Relaxed surfaces of ZrSe2S (P21/m)

Miller indices refer to the conventional cell with roughly a = 5.4 Å, b = 3.7 Å, c = 9.3 Å, beta = 97.5°. A slab's termination, or an adsorbate's site, needn't be the most stable one. Unless it was free, the lattice is the bulk crystal's, which may come from another functional.

A (001) slab (4 S, 8 Se and 4 Zr atoms), relaxed in r2SCAN+rVV10:
16
Lattice="3.7307 0 0 0 5.3478 0 0 0 30.6311" pbc="T T F"
Se 0.933 0.363 7.482
S 0.933 3.506 7.775
Zr 2.798 4.631 9.208
Se 2.798 1.958 10.186
Se 0.933 4.657 11.214
Zr 0.933 1.984 12.19
S 2.798 3.104 13.631
Se 2.798 0.897 13.906
Se 0.933 4.45 16.725
S 0.933 2.243 17
Zr 2.798 3.364 18.441
Se 2.798 0.691 19.417
Se 0.933 3.39 20.445
Zr 0.933 0.717 21.423
S 2.798 1.842 22.856
Se 2.798 4.984 23.149
